Relaxed structures: P21/m V2O5(001) on R-3m GeSb2Te4(0001)

2 cells of V2O5(001) on 3 of GeSb2Te4(0001), with [1-10] along [10-10]; the film is strained by +4.0% and +2.3% in the plane and −2.1% along its normal. The learned potential PET-MAD placed the film on the substrate, for up to three pairs of terminations. DFT then relaxed up to 6 Å on each side of the interface, with the rest of the substrate held and the rest of the film rigid, and the same atoms of each slab alone.

The strained slab of P21/m V2O5(001) alone (60 O and 24 V atoms), relaxed in r2SCAN+rVV10:
84
Lattice="0 7.3783 0 -6.3898 -3.6891 0 0 0 33.6" pbc="T T F"
O -5.681 3.647 6.575
O -2.485 5.491 6.575
O -4.579 1.716 7.945
O -1.384 3.56 7.944
V -5.48 3.286 8.077
V -2.285 5.13 8.077
O -3.911 4.259 8.648
O -0.716 6.104 8.648
O -3.249 -0.509 8.751
O -0.054 1.336 8.75
V -3.94 0.841 9.333
V -0.745 2.686 9.333
O -5.781 0.128 9.694
O -2.586 1.973 9.694
O -5.207 2.816 10.26
O -2.012 4.661 10.26
V -3.675 4.063 10.618
V -0.48 5.908 10.618
O -4.501 -2.04 11.187
O -1.307 -0.196 11.187
O -3.885 0.534 11.305
O -0.69 2.379 11.305
V -5.503 -0.329 11.874
V -2.308 1.516 11.874
O -3.232 3.063 12.004
O -0.037 4.907 12.004
O -5.707 3.617 13.349
O -2.512 5.461 13.349
O -5.286 -0.65 13.388
O -2.091 1.194 13.388
O -4.589 1.778 14.761
O -1.394 3.623 14.761
V -5.499 3.311 14.882
V -2.304 5.156 14.882
O -3.291 -0.441 15.517
O -0.096 1.403 15.517
O -3.93 4.315 15.466
O -0.736 6.159 15.466
V -4.109 0.782 16.166
V -0.914 2.627 16.166
O -5.781 0.144 16.523
O -2.587 1.989 16.523
O -5.23 2.848 17.06
O -2.035 4.692 17.06
V -3.687 4.066 17.421
V -0.492 5.911 17.421
O -4.522 -2.099 18.073
O -1.327 -0.255 18.073
O -3.884 0.523 18.118
O -0.69 2.368 18.118
V -5.512 -0.315 18.701
V -2.317 1.529 18.701
O -3.23 3.062 18.828
O -0.035 4.906 18.828
O -5.305 -0.617 20.235
O -2.11 1.227 20.235
O -5.726 3.649 20.197
O -2.531 5.494 20.197
O -4.608 1.811 21.608
O -1.413 3.656 21.608
V -5.533 3.334 21.718
V -2.338 5.178 21.718
O -3.965 4.328 22.3
O -0.77 6.173 22.3
O -3.337 -0.483 22.406
O -0.142 1.361 22.406
V -4.154 0.787 22.987
V -0.959 2.631 22.987
O -5.802 0.185 23.315
O -2.608 2.03 23.315
O -5.28 2.91 23.928
O -2.086 4.754 23.928
V -3.734 4.149 24.266
V -0.539 5.994 24.266
O -4.543 -1.962 24.867
O -1.348 -0.117 24.867
O -3.923 0.612 24.942
O -0.728 2.456 24.942
V -5.556 -0.246 25.529
V -2.361 1.598 25.529
O -3.28 3.14 25.649
O -0.085 4.985 25.649
O -5.352 -0.595 27.032
O -2.157 1.25 27.032
